Relaxed structures from a DFT study of an O vacancy near the interface of amorphous Al2O3 on amorphous In3GaZn2O8

They can include metastable forms and reference structures, such as a clean host or a free molecule. Learned potentials proposed many of the starting structures, and made any amorphous part.

A reaction's end (Al52Ga10H2In30O157Zn20, charge +2), relaxed in HSE06:
271
Lattice="11 0 0 0 11 0 0 0 26.1985" pbc="T T T"
O 0.318 10.15 0.185
In 8.305 3.55 0.296
O 7.509 9.486 0.313
In 2.544 3.922 0.591
O 5.591 7.177 0.618
Zn 3.527 0.461 0.785
Zn 6.753 0.175 0.886
Ga 5.73 5.299 0.994
O 9.127 5.262 1.043
In 3.509 7.617 1.066
O 1.341 7.813 1.125
In 9.383 9.197 1.131
O 5.943 3.26 1.188
In 0 6.175 1.264
O 3.878 5.309 1.42
Zn 0.065 2.47 1.487
O 9.203 2.332 1.669
O 3.276 9.799 1.765
Zn 1.335 9.786 1.936
O 3.362 2.071 2.044
O 1.027 4.061 2.11
O 0.762 0.862 2.51
O 9.431 7.551 2.454
O 5.787 0.148 2.613
O 8.878 10.574 2.662
Zn 8.418 5.762 2.762
In 5.393 2.208 2.856
O 6.398 5.682 2.874
O 3.964 7.494 3.099
Ga 2.247 1.511 3.433
Zn 4.368 5.498 3.357
Zn 9.033 2.755 3.501
Ga 10.362 0.126 3.603
O 0.652 6.615 3.554
O 0.272 9.475 3.645
In 4.262 9.593 3.651
O 7.289 2.008 3.844
O 9.524 4.568 4.013
In 0.781 4.609 4.106
Ga 10.26 7.794 4.128
In 7.373 10.737 4.218
Zn 2.393 7.177 4.253
O 6.132 9.067 4.424
O 2.912 0.135 4.451
O 10.128 1.545 4.743
O 1.815 2.818 4.653
O 4.907 3.226 4.656
O 2.922 5.328 4.652
In 6.545 7.034 4.707
H 4.629 0.779 5.144
O 8.623 7.174 5.072
O 3.032 8.64 5.336
Zn 1.264 9.492 5.348
H 5.24 0.656 5.571
In 6.721 2.854 5.636
O 9.056 10.101 5.598
O 7.004 4.992 5.701
O 10.981 7.995 5.912
In 3.424 3.857 5.966
In 9.111 4.995 6.049
O 7 0.754 6.148
Zn 0.828 2.491 6.244
O 0.354 4.684 6.216
O 5.27 6.892 6.338
Zn 3.052 0.316 6.519
In 9.247 0.952 6.62
O 8.403 3.056 6.889
In 9.038 8.385 6.918
O 1.305 10.515 6.955
O 2.833 2.187 7.075
Zn 0.533 6.448 7.052
In 3.967 8.187 7.169
Zn 5.938 5.385 7.299
O 10.823 1.889 7.636
O 4.324 10.261 7.642
O 9.515 6.304 7.658
O 4.239 4.487 7.892
O 1.919 7.598 7.921
In 6.43 10.804 7.949
O 7.276 8.812 8.014
Ga 1.016 9.288 8.23
O 8.394 0.578 8.53
O 5.824 1.786 8.679
O 10.271 8.966 8.755
In 3.71 2.644 8.902
In 7.692 2.738 8.886
O 6.821 4.824 8.956
Zn 8.678 5.546 9.248
O 4.49 7.991 9.274
In 0.143 2.881 9.373
O 9.3 3.755 9.824
Zn 2.32 7.337 9.848
O 1.911 3.678 9.916
In 6.623 8.201 9.909
O 1.872 9.558 9.855
In 3.965 10.016 9.862
In 5.011 5.111 10.132
O 3.375 1.019 10.197
O 6.07 10.296 10.161
In 9.183 0.021 10.336
Ga 10.231 7.937 10.339
O 8.541 7.152 10.379
O 10.852 1.159 10.494
O 0.583 6.754 10.621
Zn 1.53 0.31 10.73
Zn 5.925 1.388 10.745
O 4.743 3.172 10.739
O 7.862 1.589 10.971
O 3.317 6.139 11.032
O 6.062 6.547 11.176
O 9.851 9.413 11.496
In 1.57 5.004 11.684
Ga 3.495 2.258 11.942
In 9.078 2.894 12.019
O 3.69 9.499 12.017
Zn 7.882 6.385 12.137
O 10.893 3.824 12.289
In 4.501 7.468 12.292
O 2.097 1.094 12.414
O 7.856 4.512 12.544
O 5.066 1.3 12.682
O 6.21 8.645 12.674
O 2.953 3.804 12.789
Zn 5.349 10.353 12.875
O 9.96 1.354 13.323
Ga 9.89 8.906 13.295
O 8.629 7.561 13.487
Ga 0.783 1.356 13.631
In 2.387 9.414 13.65
O 0.59 8.303 13.659
O 0.973 5.566 13.875
Al 10.974 4.162 14.027
O 3.39 7.503 13.968
Ga 5.845 2.025 14.227
O 5.617 3.86 14.204
Al 7.447 4.201 14.231
O 7.662 2.382 14.357
Zn 3.76 4.422 14.376
In 7.099 8.562 14.571
O 6.288 10.543 14.641
O 1.216 10.861 14.606
O 0.9 2.834 14.71
O 9.426 4.499 14.814
Al 0.735 6.981 14.833
O 9.367 9.888 14.792
In 9.085 1.051 15.229
O 7.241 5.652 15.311
O 3.031 9.355 15.69
Al 8.96 5.893 15.836
O 10.183 7.191 15.753
Al 3.603 7.604 15.825
O 5.193 1.579 15.935
O 4.023 5.746 15.874
O 5.605 7.671 15.905
O 1.876 6.833 16.137
Al 6.085 0.072 16.302
O 2.967 3.514 16.256
Al 9.758 8.892 16.259
Al 1.78 10.478 16.286
Al 5.744 5.841 16.363
Al 1.169 2.619 16.485
O 8.054 8.477 16.583
O 10.328 2.059 16.663
Al 2.327 5.174 16.682
O 7.764 0.413 16.779
O 1.996 1.117 16.87
O 0.241 9.664 16.939
Al 4.492 2.878 16.969
O 0.604 4.288 17.036
O 5.707 4.173 17.205
Al 9.748 3.546 17.445
O 8.86 5.108 17.416
O 5.46 9.826 17.367
Al 6.522 8.262 17.463
O 3.805 7.737 17.825
O 8.004 2.867 17.853
O 6.607 6.401 17.93
Al 7.247 4.456 18.082
O 2.548 10.233 18.191
Al 4.051 9.386 18.325
Al 7.87 1.214 18.357
O 4.149 2.023 18.449
O 2.504 5.303 18.425
Al 2.485 1.113 18.705
Al 0.785 9.6 18.676
O 1.377 2.564 18.798
Al 2.677 6.956 18.934
Al 1.081 4.366 19.084
O 6.417 0.596 19.169
O 10.148 3.488 19.225
O 1.288 7.98 19.15
O 6.787 8.545 19.222
O 10.123 9.089 19.302
O 9.294 0.874 19.358
Al 10.849 1.845 19.547
O 0.001 5.731 19.488
O 0.76 0.204 19.551
Al 7.181 6.812 19.664
O 7.467 4.755 19.844
Al 10.63 7.433 19.915
Al 5.011 1.538 19.955
Al 9.392 5.043 20.012
O 8.889 6.81 20.016
O 4.494 9.372 20.118
Al 6.338 9.993 20.284
Al 9.438 10.353 20.272
O 3.309 0.863 20.394
O 3.417 6.79 20.52
O 5.901 6.409 20.849
O 5.842 2.857 20.944
O 1.849 4.311 20.863
O 7.926 10.226 21.074
O 0.416 1.912 21.275
Al 6.072 4.664 21.296
Al 4.795 7.784 21.262
O 5.517 0.378 21.403
Al 0.915 0.199 21.452
Al 3.749 10.465 21.497
Al 2.919 5.515 21.619
O 0.114 7.446 21.623
O 2.027 9.835 21.559
O 9.73 4.682 21.713
O 10.368 10.434 21.742
O 6.133 8.798 21.942
Al 1.37 3.11 22.056
O 4.329 4.599 22.219
Al 6.392 1.723 22.267
Al 1.656 8.172 22.386
Al 0.106 5.795 22.542
O 3.61 8.322 22.55
Al 7.518 9.552 22.648
O 8.075 2.207 22.704
O 7.117 4.821 22.808
O 1.893 6.349 22.771
Al 8.683 3.934 22.914
O 2.738 2.416 22.99
O 0.663 4.1 23.265
O 3.925 10.919 23.326
O 0.961 0.423 23.448
Al 10.421 10.025 23.435
Al 4.094 3.416 23.52
O 8.945 8.919 23.484
O 6.994 0.037 23.624
O 5.516 2.365 23.7
Al 2.594 0.882 23.881
O 10.049 6.006 23.927
O 0.69 8.814 23.866
O 4.996 6.48 24.085
Al 8.312 1.276 24.24
Al 6.528 5.766 24.211
Al 4.12 7.942 24.179
Al 5.348 10.817 24.378
Al 9.27 7.426 24.453
O 9.756 0.327 24.558
O 9.269 3.54 24.556
O 7.558 7.105 24.822
O 5.372 9.11 24.818
Al 10.988 4.042 24.861
Al 0.451 0.708 25.319
O 3.972 3.429 25.31
O 2.808 8.14 25.328
O 2.28 0.744 25.566
Al 5.658 2.63 25.616
O 6.537 4.596 25.553
Al 0.995 8.5 25.624
O 7.397 1.815 25.66
O 0.362 2.453 25.739
Al 6.547 8.208 25.799
O 5.154 0.775 25.878
O 0.981 5.081 25.901
O 10.209 7.855 25.89
